Relaxed structures from a DFT study of the aqueous equilibrium [Ru(C6H4O2)(H2O)4]⁺ + C6H4O2²⁻ ⇌ [Ru(C6H4O2)2(H2O)2]⁻ + 2 H2O; ligand, in any protonation state: catecholate

They can include metastable forms and fragments. Learned potentials proposed many of the starting structures.

A dissolved species (12 C, 14 H, 7 O and 1 Ru atoms, charge -1, doublet), relaxed in B3LYP-D4 in a continuum of water:
34
pbc="F F F"
Ru 0.155 -1.546 0.099
O -0.496 -1.175 -1.788
C -0.668 -0.027 -2.446
C -0.411 0.005 -3.835
C -0.645 1.144 -4.607
C -1.145 2.305 -4.008
C -1.393 2.305 -2.632
C -1.159 1.171 -1.849
O -1.452 1.233 -0.502
H -0.032 -0.91 -4.299
H -0.439 1.122 -5.681
H -1.338 3.203 -4.6
H -1.78 3.198 -2.133
O 0.557 -1.933 2.027
C 0.87 -0.809 2.703
C 1.148 -0.805 4.076
C 1.456 0.395 4.735
C 1.489 1.598 4.022
C 1.216 1.608 2.646
C 0.91 0.416 1.981
O 0.649 0.367 0.655
H 1.115 -1.753 4.622
H 1.67 0.383 5.807
H 1.727 2.535 4.533
H 1.24 2.54 2.074
O -0.353 -3.594 -0.405
O 2.004 -1.87 -0.48
O -1.908 -1.157 0.709
H -0.613 1.024 0.025
H -0.61 -3.642 -1.343
H 0.403 -4.199 -0.321
H 2.495 -1.035 -0.416
H -2.115 -0.298 0.27
H -2.546 -1.8 0.36

A dissolved species (12 C, 16 H, 8 O and 1 Ru atoms, charge -1, doublet), relaxed in B3LYP-D4 in a continuum of water:
37
pbc="F F F"
Ru 0 0.001 -0.002
O 2.587 -0.94 2.266
C 3.336 -0.86 1.132
C 4.511 -1.616 1.047
C 5.325 -1.556 -0.09
C 4.961 -0.734 -1.161
C 3.79 0.027 -1.083
C 2.964 -0.007 0.055
O 1.871 0.768 0.138
H 4.778 -2.257 1.891
H 6.238 -2.156 -0.135
H 5.586 -0.682 -2.057
H 3.493 0.682 -1.907
O -2.588 0.951 -2.263
C -3.337 0.864 -1.13
C -4.513 1.618 -1.041
C -5.327 1.554 0.095
C -4.963 0.727 1.163
C -3.79 -0.032 1.082
C -2.965 0.007 -0.056
O -1.871 -0.767 -0.142
H -4.78 2.263 -1.883
H -6.241 2.152 0.143
H -5.587 0.671 2.058
H -3.493 -0.69 1.903
O -0.568 2.012 0.398
O -0.071 0.394 -1.998
O 0.569 -2.011 -0.404
O 0.07 -0.392 1.993
H 1.623 -0.643 2.138
H -1.625 0.649 -2.137
H 0.239 2.551 0.477
H -1.077 2.426 -0.321
H 0.182 -0.393 -2.503
H 1.091 -2.422 0.305
H -0.238 -2.552 -0.471
H -0.186 0.394 2.498

A dissolved species (12 C, 14 H, 7 O and 1 Ru atoms, charge -1, doublet), relaxed in B3LYP-D4 in a continuum of water:
34
pbc="F F F"
Ru -0.453 -1.228 -0.883
O -1.854 -1.11 0.578
C -1.897 -0.374 1.691
C -2.463 -0.936 2.857
C -2.62 -0.2 4.033
C -2.207 1.136 4.083
C -1.629 1.711 2.947
C -1.464 0.982 1.766
O -0.909 1.618 0.674
H -2.796 -1.976 2.805
H -3.07 -0.672 4.91
H -2.327 1.725 4.996
H -1.29 2.751 2.958
O 0.753 -1.145 -2.483
C 1.789 -0.304 -2.282
C 2.752 -0.042 -3.266
C 3.802 0.853 -3.009
C 3.894 1.49 -1.767
C 2.939 1.233 -0.772
C 1.89 0.34 -1.018
O 0.947 0.049 -0.093
H 2.666 -0.544 -4.233
H 4.546 1.05 -3.786
H 4.71 2.189 -1.566
H 2.999 1.721 0.205
O -1.874 -2.585 -1.804
O 0.464 -2.764 -0.078
O -1.559 0.479 -1.743
H -0.083 1.108 0.387
H -2.67 -2.654 -1.248
H -1.53 -3.493 -1.859
H 1.166 -2.434 0.506
H -1.536 1.145 -1.017
H -1.085 0.882 -2.488

A dissolved species (12 C, 12 H, 6 O and 1 Ru atoms, charge -1, doublet), relaxed in B3LYP-D4 in a continuum of water:
31
pbc="F F F"
Ru 0.741 0.087 1.301
O 2.445 0.391 0.203
C 2.333 -0.242 -0.972
C 3.223 -0.056 -2.041
C 3.053 -0.769 -3.236
C 1.996 -1.678 -3.373
C 1.101 -1.88 -2.312
C 1.259 -1.172 -1.114
O 0.454 -1.348 -0.048
H 4.047 0.654 -1.924
H 3.751 -0.611 -4.063
H 1.863 -2.231 -4.307
H 0.272 -2.588 -2.402
O -1.051 -0.225 2.247
C -2.04 0.277 1.496
C -3.401 0.033 1.74
C -4.381 0.61 0.921
C -4.013 1.44 -0.146
C -2.658 1.699 -0.4
C -1.669 1.126 0.41
O -0.354 1.365 0.239
H -3.678 -0.615 2.576
H -5.437 0.407 1.118
H -4.779 1.886 -0.786
H -2.354 2.348 -1.227
O 1.848 -1.256 2.589
O 1.22 1.608 2.766
H 1.55 -2.179 2.534
H 2.797 -1.281 2.378
H 0.535 1.704 3.45
H 1.327 2.495 2.385

A dissolved species (12 C, 12 H, 6 O and 1 Ru atoms, charge -1, doublet), relaxed in B3LYP-D4 in a continuum of water:
31
pbc="F F F"
Ru -1.03 0.856 0.653
O 0.363 2.355 0.592
C 1.19 2.145 -0.442
C 2.392 2.844 -0.63
C 3.194 2.584 -1.751
C 2.801 1.628 -2.695
C 1.6 0.924 -2.525
C 0.791 1.172 -1.408
O -0.389 0.555 -1.207
H 2.689 3.591 0.111
H 4.131 3.131 -1.882
H 3.429 1.423 -3.566
H 1.277 0.176 -3.256
O 0.243 -0.514 1.342
C -0.219 -1.755 1.102
C 0.573 -2.903 1.24
C 0.021 -4.171 1.007
C -1.324 -4.296 0.639
C -2.128 -3.155 0.5
C -1.591 -1.878 0.724
O -2.304 -0.748 0.629
H 1.621 -2.79 1.531
H 0.647 -5.061 1.113
H -1.754 -5.285 0.456
H -3.181 -3.242 0.214
O -2.531 2.27 -0.009
O -1.683 1.311 2.67
H -1.124 1.966 3.119
H -2.176 3.166 -0.13
H -2.588 1.664 2.72
H -2.938 2.038 -0.86

A dissolved species (12 C, 12 H, 6 O and 1 Ru atoms, charge -1, doublet), relaxed in B3LYP-D4 in a continuum of water:
31
pbc="F F F"
Ru 0.849 -0.862 0.806
O 0.635 0.502 2.321
C 0.454 1.72 1.793
C 0.05 2.836 2.541
C -0.097 4.087 1.923
C 0.164 4.234 0.555
C 0.573 3.13 -0.206
C 0.72 1.874 0.398
O 1.14 0.785 -0.272
H -0.15 2.711 3.609
H -0.419 4.947 2.516
H 0.046 5.209 0.074
H 0.783 3.229 -1.275
O -1.084 -0.855 0.332
C -1.269 -1.324 -0.917
C -2.484 -1.2 -1.604
C -2.625 -1.741 -2.89
C -1.552 -2.41 -3.491
C -0.332 -2.543 -2.814
C -0.172 -2.004 -1.528
O 0.957 -2.112 -0.815
H -3.313 -0.676 -1.119
H -3.575 -1.635 -3.42
H -1.661 -2.83 -4.495
H 0.512 -3.066 -3.275
O 0.559 -2.592 2.08
O 2.965 -0.979 1.26
H 1.31 -3.209 2.095
H 0.385 -2.37 3.009
H 3.464 -1.551 0.654
H 3.166 -1.306 2.153

A dissolved species (12 C, 12 H, 6 O and 1 Ru atoms, charge -1, doublet), relaxed in B3LYP-D4 in a continuum of water:
31
pbc="F F F"
Ru -0.046 0.002 0.027
O -1.977 -0.536 -0.363
C -2.814 -0.069 0.572
C -4.211 -0.164 0.471
C -5.03 0.331 1.495
C -4.459 0.921 2.631
C -3.066 1.02 2.748
C -2.232 0.533 1.73
O -0.895 0.58 1.789
H -4.645 -0.628 -0.42
H -6.117 0.256 1.403
H -5.098 1.308 3.429
H -2.607 1.477 3.63
O 1.882 0.54 0.417
C 2.72 0.07 -0.518
C 4.117 0.162 -0.416
C 4.935 -0.335 -1.44
C 4.364 -0.924 -2.575
C 2.97 -1.02 -2.693
C 2.138 -0.53 -1.675
O 0.799 -0.573 -1.735
H 4.551 0.625 0.475
H 6.022 -0.261 -1.347
H 5.003 -1.313 -3.373
H 2.511 -1.475 -3.576
O -0.482 1.911 -0.751
O 0.355 -1.907 0.819
H 0.171 2.585 -0.493
H -0.502 1.927 -1.723
H 0.463 -2.581 0.126
H 1.179 -1.93 1.337

A dissolved species (12 C, 14 H, 7 O and 1 Ru atoms, charge -1, doublet), relaxed in B3LYP-D4 in a continuum of water:
34
pbc="F F F"
Ru -0.164 -0.409 -1.915
O -0.569 1.54 -1.639
C -1.197 1.743 -0.462
C -1.521 3.021 0.011
C -2.164 3.179 1.249
C -2.485 2.054 2.017
C -2.167 0.768 1.555
C -1.527 0.594 0.318
O -1.199 -0.61 -0.167
H -1.261 3.889 -0.601
H -2.411 4.181 1.608
H -2.984 2.172 2.983
H -2.411 -0.118 2.149
O 1.608 -0.216 -1.049
C 1.782 -0.531 0.25
C 1.866 0.467 1.233
C 2.104 0.145 2.573
C 2.262 -1.193 2.947
C 2.17 -2.203 1.981
C 1.926 -1.888 0.64
O 1.863 -2.891 -0.279
H 1.74 1.507 0.92
H 2.166 0.94 3.321
H 2.451 -1.458 3.991
H 2.283 -3.254 2.259
O 0.884 -0.105 -3.802
O -2.07 -0.599 -2.912
O 0.163 -2.402 -2.214
H -0.534 -2.919 -1.782
H -2.036 -0.965 -3.811
H 1.094 -0.959 -4.218
H 1.284 -2.64 -1.071
H -2.696 -1.159 -2.422
H 1.747 0.32 -3.662

A dissolved species (12 C, 14 H, 7 O and 1 Ru atoms, charge -1, doublet), relaxed in B3LYP-D4 in a continuum of water:
34
pbc="F F F"
Ru -0.787 -0.929 0.646
O -2.142 -0.583 -0.854
C -1.587 -0.882 -2.035
C -2.254 -0.729 -3.261
C -1.614 -1.065 -4.462
C -0.303 -1.558 -4.456
C 0.376 -1.718 -3.24
C -0.253 -1.385 -2.035
O 0.359 -1.52 -0.836
H -3.278 -0.344 -3.259
H -2.147 -0.94 -5.409
H 0.193 -1.819 -5.394
H 1.4 -2.102 -3.212
O -0.272 0.973 0.497
C 0.706 1.62 1.167
C 1.602 2.422 0.44
C 2.579 3.197 1.074
C 2.674 3.172 2.468
C 1.799 2.369 3.209
C 0.807 1.577 2.597
O 0.017 0.782 3.333
H 1.503 2.434 -0.65
H 3.258 3.815 0.479
H 3.428 3.772 2.985
H 1.87 2.337 4.301
O 0.651 -1.423 2.186
O -1.587 -2.903 0.855
O -2.002 -0.311 2.293
H 1.565 -1.381 1.865
H 0.536 -0.638 2.818
H -2.154 -3.174 0.113
H -0.93 -3.612 0.963
H -1.291 0.264 2.786
H -2.722 0.282 2.028

A dissolved species (12 C, 12 H, 6 O and 1 Ru atoms, charge -1, doublet), relaxed in B3LYP-D4 in a continuum of water:
31
pbc="F F F"
Ru -0.008 0.832 1.224
O -2.051 0.793 1.082
C -2.4 0.654 -0.204
C -3.705 0.36 -0.627
C -4 0.252 -1.994
C -2.994 0.443 -2.95
C -1.686 0.744 -2.545
C -1.378 0.851 -1.183
O -0.15 1.172 -0.732
H -4.484 0.215 0.127
H -5.02 0.017 -2.31
H -3.224 0.355 -4.016
H -0.89 0.898 -3.28
O 0.209 -1.122 0.901
C 1.465 -1.403 0.505
C 1.836 -2.645 -0.025
C 3.17 -2.887 -0.387
C 4.136 -1.888 -0.215
C 3.778 -0.641 0.317
C 2.447 -0.381 0.679
O 2.039 0.778 1.212
H 1.071 -3.416 -0.151
H 3.45 -3.858 -0.805
H 5.176 -2.076 -0.498
H 4.526 0.145 0.457
O 0.02 0.509 3.367
O -0.117 2.946 1.681
H 0.333 1.275 3.878
H -0.851 0.288 3.738
H -1.03 3.277 1.72
H 0.333 3.513 1.032

A dissolved species (12 C, 14 H, 7 O and 1 Ru atoms, charge -1, doublet), relaxed in B3LYP-D4 in a continuum of water:
34
pbc="F F F"
Ru -0.122 0.029 1.294
O 1.531 0.907 0.505
C 1.292 2.205 0.248
C 2.118 2.996 -0.561
C 1.826 4.355 -0.758
C 0.709 4.929 -0.142
C -0.127 4.15 0.674
C 0.149 2.791 0.877
O -0.592 1.995 1.665
H 2.99 2.535 -1.035
H 2.475 4.96 -1.396
H 0.48 5.987 -0.295
H -1.002 4.589 1.161
O 0.524 -1.873 0.92
C 0.128 -2.505 -0.194
C 0.981 -2.646 -1.304
C 0.582 -3.348 -2.446
C -0.694 -3.918 -2.501
C -1.566 -3.776 -1.415
C -1.174 -3.075 -0.268
O -2.039 -2.984 0.781
H 1.978 -2.2 -1.241
H 1.269 -3.448 -3.291
H -1.018 -4.469 -3.387
H -2.569 -4.211 -1.442
O -1.11 0.319 -0.563
O -1.772 -0.763 2.155
O 0.902 -0.219 3.134
H 0.294 -0.208 3.894
H -1.49 -0.488 -0.951
H -1.861 -2.167 1.349
H -2.568 -0.298 1.856
H -1.849 0.947 -0.487
H 1.324 -1.097 3.16

A dissolved species (12 C, 14 H, 7 O and 1 Ru atoms, charge -1, doublet), relaxed in B3LYP-D4 in a continuum of water:
34
pbc="F F F"
Ru -0.595 0.04 1.427
O 1.214 0.702 0.664
C 1.117 2.005 0.326
C 2.035 2.654 -0.506
C 1.89 4.023 -0.788
C 0.827 4.742 -0.233
C -0.102 4.1 0.602
C 0.024 2.734 0.888
O -0.821 2.067 1.692
H 2.865 2.079 -0.927
H 2.612 4.52 -1.441
H 0.71 5.807 -0.451
H -0.938 4.655 1.038
O 0.001 -1.869 1.128
C -0.172 -2.466 -0.065
C -1.155 -3.459 -0.229
C -1.322 -4.132 -1.444
C -0.502 -3.812 -2.53
C 0.47 -2.815 -2.394
C 0.642 -2.135 -1.183
O 1.619 -1.186 -1.11
H -1.782 -3.7 0.634
H -2.09 -4.904 -1.537
H -0.619 -4.329 -3.486
H 1.114 -2.545 -3.235
O -1.488 0.295 -0.493
O -2.399 -0.448 2.113
O 0.279 -0.163 3.351
H -0.361 -0.039 4.073
H -0.834 0.445 -1.198
H 1.46 -0.504 -0.393
H -2.345 -0.813 3.01
H -1.988 -0.489 -0.778
H 0.632 -1.062 3.476

A dissolved species (12 C, 14 H, 7 O and 1 Ru atoms, charge -1, doublet), relaxed in B3LYP-D4 in a continuum of water:
34
pbc="F F F"
Ru 0.463 1.038 -1.104
O 0.515 -1.033 -1.041
C -0.599 -1.542 -1.609
C -1.003 -2.872 -1.451
C -2.156 -3.343 -2.101
C -2.901 -2.483 -2.913
C -2.506 -1.146 -3.078
C -1.362 -0.657 -2.432
O -0.926 0.606 -2.562
H -0.405 -3.533 -0.818
H -2.465 -4.383 -1.969
H -3.799 -2.846 -3.42
H -3.085 -0.466 -3.71
O 1.912 1.084 0.303
C 1.601 1.013 1.61
C 1.674 2.157 2.427
C 1.414 2.095 3.799
C 1.062 0.873 4.382
C 0.961 -0.272 3.585
C 1.216 -0.219 2.209
O 1.118 -1.371 1.488
H 1.959 3.1 1.954
H 1.487 2.999 4.409
H 0.857 0.808 5.454
H 0.677 -1.233 4.021
O -1.152 1.085 0.289
O 0.358 3.012 -1.322
O 2.039 1.03 -2.53
H 0.929 -1.214 0.515
H -1.599 0.228 0.399
H -0.861 1.332 1.185
H -0.432 3.36 -0.882
H 2.9 0.911 -2.093
H 2.107 1.884 -2.992

A dissolved species (12 C, 12 H, 6 O and 1 Ru atoms, charge -1, doublet), relaxed in B3LYP-D4 in a continuum of water:
31
pbc="F F F"
Ru 0 0 0
O -1.989 -0.294 -0.341
C -2.193 -0.993 -1.467
C -3.45 -1.483 -1.852
C -3.596 -2.19 -3.053
C -2.487 -2.411 -3.88
C -1.225 -1.924 -3.511
C -1.062 -1.217 -2.31
O 0.112 -0.71 -1.909
H -4.308 -1.303 -1.198
H -4.58 -2.571 -3.34
H -2.601 -2.964 -4.816
H -0.352 -2.088 -4.15
O -0.113 0.711 1.907
C 1.061 1.218 2.309
C 1.224 1.926 3.509
C 2.486 2.412 3.879
C 3.596 2.19 3.054
C 3.45 1.482 1.852
C 2.193 0.993 1.466
O 1.99 0.293 0.341
H 0.35 2.092 4.146
H 2.6 2.965 4.815
H 4.58 2.569 3.342
H 4.309 1.3 1.2
O 0.129 -1.984 0.696
O -0.127 1.984 -0.697
H -0.74 -2.348 0.94
H -0.49 2.588 -0.025
H 0.743 2.349 -0.933
H 0.486 -2.59 0.024

A dissolved species (12 C, 12 H, 6 O and 1 Ru atoms, charge -1, doublet), relaxed in B3LYP-D4 in a continuum of water:
31
pbc="F F F"
Ru 0 0 0
O -1.983 -0.141 -0.454
C -2.179 -0.895 -1.545
C -3.447 -1.313 -1.975
C -3.581 -2.085 -3.138
C -2.449 -2.442 -3.881
C -1.175 -2.029 -3.466
C -1.023 -1.26 -2.302
O 0.163 -0.818 -1.861
H -4.324 -1.027 -1.387
H -4.575 -2.409 -3.46
H -2.553 -3.045 -4.787
H -0.283 -2.3 -4.039
O -0.162 0.818 1.862
C 1.024 1.259 2.303
C 1.176 2.03 3.466
C 2.45 2.442 3.88
C 3.583 2.085 3.136
C 3.448 1.312 1.974
C 2.179 0.895 1.545
O 1.982 0.14 0.454
H 0.284 2.302 4.038
H 2.556 3.046 4.785
H 4.577 2.407 3.459
H 4.325 1.024 1.386
O -0.099 -1.949 0.794
O 0.098 1.949 -0.794
H -1.009 -2.21 1.017
H -0.23 2.62 -0.17
H 1.009 2.215 -1.007
H 0.218 -2.62 0.165

A dissolved species (12 C, 12 H, 6 O and 1 Ru atoms, charge -1, doublet), relaxed in B3LYP-D4 in a continuum of water:
31
pbc="F F F"
Ru 0 0.001 -0.001
O -1.945 -0.566 -0.221
C -2.172 -1.063 -1.446
C -3.455 -1.365 -1.929
C -3.619 -1.899 -3.215
C -2.502 -2.138 -4.026
C -1.214 -1.845 -3.556
C -1.033 -1.307 -2.273
O 0.171 -1.021 -1.758
H -4.319 -1.176 -1.285
H -4.624 -2.127 -3.581
H -2.63 -2.553 -5.029
H -0.334 -2.029 -4.179
O -0.17 1.022 1.757
C 1.034 1.307 2.272
C 1.215 1.844 3.556
C 2.503 2.135 4.027
C 3.62 1.897 3.215
C 3.455 1.365 1.928
C 2.173 1.065 1.445
O 1.946 0.572 0.219
H 0.335 2.027 4.18
H 2.631 2.548 5.031
H 4.624 2.122 3.583
H 4.319 1.176 1.284
O 0.433 -1.738 1.107
O -0.434 1.741 -1.108
H 1.386 -1.934 1.13
H -0.166 1.661 -2.04
H -1.388 1.935 -1.127
H 0.162 -1.657 2.038

A dissolved species (12 C, 12 H, 6 O and 1 Ru atoms, charge -1, doublet), relaxed in B3LYP-D4 in a continuum of water:
31
pbc="F F F"
Ru 0.031 0.027 0.035
O -1.904 -0.582 -0.167
C -2.141 -1.07 -1.393
C -3.42 -1.426 -1.845
C -3.595 -1.949 -3.134
C -2.491 -2.122 -3.98
C -1.206 -1.773 -3.541
C -1.016 -1.246 -2.254
O 0.188 -0.909 -1.769
H -4.274 -1.288 -1.175
H -4.597 -2.22 -3.477
H -2.627 -2.529 -4.985
H -0.336 -1.906 -4.19
O -0.124 0.962 1.842
C 1.078 1.302 2.325
C 1.268 1.831 3.611
C 2.552 2.184 4.048
C 3.656 2.013 3.202
C 3.482 1.488 1.914
C 2.203 1.127 1.463
O 1.968 0.635 0.239
H 0.398 1.962 4.262
H 2.689 2.592 5.054
H 4.658 2.288 3.544
H 4.336 1.351 1.244
O 0.533 -1.748 1.053
O -0.453 1.817 -0.96
H -0.244 -2.21 1.413
H -0.182 1.808 -1.895
H -1.41 1.989 -0.967
H 0.982 -2.396 0.484

A dissolved species (12 C, 14 H, 7 O and 1 Ru atoms, charge -1, doublet), relaxed in B3LYP-D4 in a continuum of water:
34
pbc="F F F"
Ru 1.417 -0.165 -0.523
O 0.227 3.016 0.455
C -0.734 2.714 -0.462
C -1.997 3.3 -0.329
C -3.013 3.042 -1.258
C -2.767 2.182 -2.333
C -1.504 1.595 -2.475
C -0.467 1.851 -1.561
O 0.752 1.317 -1.733
H -2.174 3.965 0.52
H -3.993 3.509 -1.134
H -3.552 1.968 -3.062
H -1.29 0.926 -3.313
O -0.276 -0.436 0.593
C -0.098 -1.425 1.479
C -1.08 -1.807 2.405
C -0.841 -2.858 3.304
C 0.383 -3.536 3.286
C 1.376 -3.165 2.366
C 1.149 -2.118 1.464
O 2.067 -1.724 0.556
H -2.034 -1.271 2.411
H -1.617 -3.143 4.019
H 0.571 -4.355 3.986
H 2.338 -3.685 2.337
O 3.257 0.079 -1.654
O 0.596 -1.579 -1.939
O 2.058 1.176 0.797
H 3.097 0.592 -2.465
H 3.656 -0.754 -1.953
H -0.369 -1.489 -2.018
H 0.94 -1.489 -2.843
H 0.961 2.326 0.502
H 2.963 1.446 0.576

A dissolved species (12 C, 12 H, 6 O and 1 Ru atoms, charge -1, doublet), relaxed in B3LYP-D4 in a continuum of water:
31
pbc="F F F"
Ru 0.393 -0.55 -0.199
O -1.534 -0.173 0.276
C -1.877 -0.87 1.372
C -3.204 -1.049 1.785
C -3.487 -1.765 2.959
C -2.447 -2.301 3.727
C -1.113 -2.124 3.328
C -0.816 -1.415 2.157
O 0.437 -1.177 1.73
H -4.009 -0.625 1.178
H -4.526 -1.904 3.268
H -2.669 -2.861 4.639
H -0.291 -2.535 3.921
O 0.265 0.121 -2.087
C 0.846 1.334 -2.21
C 1.062 1.952 -3.447
C 1.644 3.228 -3.51
C 2.008 3.887 -2.331
C 1.796 3.278 -1.084
C 1.22 2.002 -1.006
O 0.991 1.373 0.158
H 0.768 1.423 -4.358
H 1.812 3.7 -4.482
H 2.461 4.881 -2.375
H 2.078 3.787 -0.158
O 2.474 -0.958 -0.542
O -0.261 -2.567 -0.71
H 0.062 -2.859 -1.578
H 2.808 -1.764 -0.115
H 3.044 -0.236 -0.225
H 0.066 -3.233 -0.082

A dissolved species (12 C, 14 H, 7 O and 1 Ru atoms, charge -1, doublet), relaxed in B3LYP-D4 in a continuum of water:
34
pbc="F F F"
Ru 0.379 0.282 1.233
O -0.857 3.224 0.464
C -1.275 2.745 -0.717
C -2.26 3.428 -1.459
C -2.755 2.936 -2.671
C -2.272 1.725 -3.177
C -1.293 1.027 -2.462
C -0.776 1.51 -1.248
O 0.23 0.826 -0.66
H -2.635 4.372 -1.052
H -3.519 3.499 -3.214
H -2.651 1.324 -4.121
H -0.895 0.081 -2.842
O 2.139 -0.64 0.721
C 1.899 -1.92 0.41
C 2.898 -2.81 -0.015
C 2.579 -4.141 -0.319
C 1.262 -4.6 -0.203
C 0.251 -3.723 0.22
C 0.559 -2.393 0.525
O -0.379 -1.507 0.934
H 3.926 -2.445 -0.103
H 3.369 -4.822 -0.648
H 1.015 -5.638 -0.441
H -0.784 -4.061 0.316
O 1.16 2.236 1.588
O -1.526 1.145 1.805
O 0.769 -0.235 3.275
H 0.435 2.774 1.066
H 2.01 2.39 1.149
H -1.438 2.081 1.427
H -1.601 1.246 2.766
H 0.322 0.311 3.943
H 1.713 -0.229 3.51

A dissolved species (12 C, 14 H, 7 O and 1 Ru atoms, charge -1, doublet), relaxed in B3LYP-D4 in a continuum of water:
34
pbc="F F F"
Ru 0.404 -0.222 1.192
O 3.283 1.619 0.16
C 2.859 1.151 -1.045
C 3.793 0.988 -2.076
C 3.398 0.531 -3.338
C 2.055 0.225 -3.579
C 1.114 0.383 -2.556
C 1.488 0.856 -1.286
O 0.568 1.06 -0.325
H 4.84 1.227 -1.871
H 4.144 0.412 -4.128
H 1.737 -0.137 -4.56
H 0.058 0.155 -2.724
O -1.145 0.915 1.884
C -2.308 0.432 1.421
C -3.549 1.008 1.735
C -4.737 0.462 1.227
C -4.698 -0.665 0.398
C -3.465 -1.253 0.076
C -2.272 -0.719 0.577
O -1.062 -1.249 0.295
H -3.57 1.889 2.384
H -5.695 0.924 1.482
H -5.623 -1.09 0
H -3.415 -2.135 -0.569
O 1.883 0.775 2.171
O 1.978 -1.573 0.487
O 0.166 -1.484 2.923
H 2.678 1.341 0.931
H 0.131 -2.436 2.73
H 2.5 -1.214 -0.252
H -0.651 -1.286 3.411
H 1.603 -2.401 0.144
H 1.512 1.508 2.683

A dissolved species (12 C, 8 H, 4 O and 1 Ru atoms, charge -1, quartet), relaxed in B3LYP-D4 in a continuum of water:
25
pbc="F F F"
Ru -0.007 0.002 0.003
O 0.891 0.419 1.718
C 1.302 1.7 1.831
C 1.957 2.224 2.948
C 2.335 3.575 2.948
C 2.061 4.391 1.843
C 1.403 3.871 0.718
C 1.024 2.526 0.712
O 0.388 1.917 -0.31
H 2.165 1.577 3.804
H 2.847 3.991 3.819
H 2.36 5.442 1.853
H 1.183 4.497 -0.151
O -0.396 -1.914 0.314
C -1.028 -2.525 -0.71
C -1.401 -3.871 -0.718
C -2.055 -4.393 -1.845
C -2.33 -3.577 -2.95
C -1.957 -2.224 -2.948
C -1.306 -1.699 -1.829
O -0.9 -0.417 -1.714
H -1.181 -4.498 0.15
H -2.35 -5.445 -1.857
H -2.84 -3.993 -3.822
H -2.166 -1.577 -3.804

A dissolved species (12 C, 10 H, 5 O and 1 Ru atoms, charge -1, quartet), relaxed in B3LYP-D4 in a continuum of water:
28
pbc="F F F"
Ru 0.129 -0.043 0.009
O 0.341 -1.162 -1.639
C -0.187 -2.396 -1.513
C -0.172 -3.356 -2.531
C -0.751 -4.613 -2.305
C -1.338 -4.912 -1.069
C -1.355 -3.956 -0.042
C -0.783 -2.698 -0.259
O -0.757 -1.717 0.665
H 0.29 -3.11 -3.491
H -0.74 -5.363 -3.101
H -1.787 -5.894 -0.9
H -1.811 -4.177 0.927
O 1.158 1.567 -0.595
C 1.28 2.507 0.363
C 1.944 3.724 0.177
C 2.019 4.641 1.236
C 1.434 4.344 2.473
C 0.766 3.126 2.669
C 0.685 2.206 1.618
O 0.061 1.015 1.711
H 2.397 3.944 -0.793
H 2.537 5.593 1.09
H 1.496 5.063 3.295
H 0.305 2.882 3.63
O -2.072 0.933 -0.781
H -2.749 0.241 -0.702
H -2.34 1.611 -0.14

A dissolved species (12 C, 10 H, 5 O and 1 Ru atoms, charge -1, quartet), relaxed in B3LYP-D4 in a continuum of water:
28
pbc="F F F"
Ru 0.052 0.114 -0.047
O -1.605 0.954 -0.799
C -1.955 0.452 -2
C -3.08 0.869 -2.719
C -3.363 0.284 -3.962
C -2.527 -0.71 -4.485
C -1.396 -1.133 -3.771
C -1.107 -0.557 -2.53
O -0.047 -0.904 -1.772
H -3.725 1.646 -2.3
H -4.243 0.61 -4.523
H -2.753 -1.161 -5.455
H -0.734 -1.908 -4.168
O 0.243 1.254 1.589
C 1.358 0.984 2.295
C 1.705 1.641 3.481
C 2.888 1.288 4.147
C 3.72 0.286 3.632
C 3.38 -0.377 2.443
C 2.201 -0.033 1.773
O 1.791 -0.618 0.63
H 1.047 2.421 3.872
H 3.159 1.801 5.074
H 4.641 0.016 4.156
H 4.021 -1.161 2.03
O -1.297 -1.635 1.195
H -1.7 -2.222 0.535
H -0.675 -2.202 1.679

A dissolved species (12 C, 10 H, 5 O and 1 Ru atoms, charge -1, quartet), relaxed in B3LYP-D4 in a continuum of water:
28
pbc="F F F"
Ru -0.109 0.049 -0.055
O -0.137 1.132 1.632
C 0.255 2.408 1.447
C 0.33 3.355 2.475
C 0.756 4.66 2.185
C 1.104 5.017 0.876
C 1.029 4.075 -0.161
C 0.607 2.771 0.12
O 0.508 1.8 -0.81
H 0.056 3.063 3.492
H 0.816 5.399 2.988
H 1.435 6.036 0.657
H 1.297 4.342 -1.187
O -0.887 -1.649 0.672
C -1.092 -2.585 -0.277
C -1.621 -3.853 -0.016
C -1.792 -4.763 -1.07
C -1.439 -4.406 -2.378
C -0.91 -3.136 -2.649
C -0.734 -2.223 -1.603
O -0.232 -0.983 -1.768
H -1.893 -4.119 1.009
H -2.204 -5.754 -0.866
H -1.576 -5.119 -3.195
H -0.631 -2.845 -3.665
O 2.259 -0.723 0.37
H 2.231 -1.666 0.6
H 2.575 -0.284 1.177

A dissolved species (12 C, 10 H, 5 O and 1 Ru atoms, charge -1, quartet), relaxed in B3LYP-D4 in a continuum of water:
28
pbc="F F F"
Ru -0.042 0.105 0.003
O -1.911 0.085 0.721
C -2.85 0.141 -0.245
C -4.226 0.14 0.007
C -5.126 0.203 -1.067
C -4.655 0.266 -2.384
C -3.277 0.269 -2.646
C -2.372 0.205 -1.581
O -1.033 0.2 -1.735
H -4.581 0.091 1.04
H -6.202 0.202 -0.87
H -5.362 0.315 -3.217
H -2.896 0.319 -3.67
O 1.82 0.299 -0.712
C 2.754 0.376 0.257
C 4.123 0.515 0.008
C 5.019 0.585 1.085
C 4.55 0.518 2.403
C 3.178 0.379 2.662
C 2.278 0.308 1.593
O 0.944 0.175 1.744
H 4.477 0.568 -1.025
H 6.089 0.693 0.891
H 5.253 0.573 3.238
H 2.798 0.325 3.686
O 0.063 -2.449 -0.125
H 0.436 -2.749 0.72
H 0.749 -2.658 -0.779

A dissolved species (12 C, 12 H, 6 O and 1 Ru atoms, charge -1, quartet), relaxed in B3LYP-D4 in a continuum of water:
31
pbc="F F F"
Ru 0 -0.002 0.001
O 1.879 0.695 -0.177
C 2.49 0.847 1.015
C 3.799 1.321 1.156
C 4.36 1.451 2.436
C 3.615 1.107 3.571
C 2.302 0.631 3.439
C 1.734 0.498 2.167
O 0.481 0.049 1.955
H 4.369 1.586 0.261
H 5.382 1.822 2.543
H 4.055 1.21 4.567
H 1.71 0.359 4.318
O -0.48 -0.055 -1.953
C -1.734 -0.5 -2.167
C -2.3 -0.631 -3.44
C -3.614 -1.105 -3.573
C -4.361 -1.447 -2.44
C -3.802 -1.319 -1.159
C -2.492 -0.848 -1.015
O -1.882 -0.696 0.178
H -1.707 -0.36 -4.317
H -4.053 -1.206 -4.57
H -5.384 -1.816 -2.548
H -4.373 -1.583 -0.265
O 0.892 -2.47 -0.149
O -0.901 2.463 0.145
H 1.855 -2.399 -0.051
H 0.763 -2.727 -1.076
H -0.738 2.741 1.061
H -1.867 2.382 0.087
